Relaxed surfaces of AlHgPd2 (P4/mmm)

Miller indices refer to the conventional cell with roughly a = 3.0 Å, c = 6.7 Å. A slab's termination, or an adsorbate's site, needn't be the most stable one. Unless it was free, the lattice is the bulk crystal's, which may come from another functional.

A (001) slab with F added as an adsorbate (Al8FHg8Pd16), relaxed in r2SCAN with the first 26 atoms held:
33
Lattice="4.2313 4.2313 0 -4.2313 4.2313 0 0 0 28.4699" pbc="T T F"
Hg 0 0 6.117
Hg 0 4.231 6.117
Pd 0 2.116 7.99
Pd -2.116 4.231 7.99
Pd 2.116 4.231 7.99
Pd 0 6.347 7.99
Al -2.116 2.116 9.409
Al 2.116 2.116 9.409
Al 0 0 9.483
Al 0 4.231 9.483
Pd 0 2.116 10.932
Pd -2.116 4.231 10.932
Pd 2.116 4.231 10.932
Pd 0 6.347 10.932
Hg 0 0 13.008
Hg -2.116 2.116 12.961
Hg 2.116 2.116 12.961
Hg 0 4.231 13.008
Pd 0 2.116 15.038
Pd -2.116 4.231 15.038
Pd 2.116 4.231 15.038
Pd 0 6.347 15.038
Al -2.116 2.116 16.487
Al 2.116 2.116 16.487
Al 0 0 16.561
Al 0 4.231 16.561
Pd 0 6.347 17.934
Pd 0 2.116 18.027
Pd -2.116 4.231 17.962
Pd 2.116 4.231 17.962
Hg -2.082 6.347 19.872
Hg 2.082 6.347 19.872
F 0 6.347 20.871
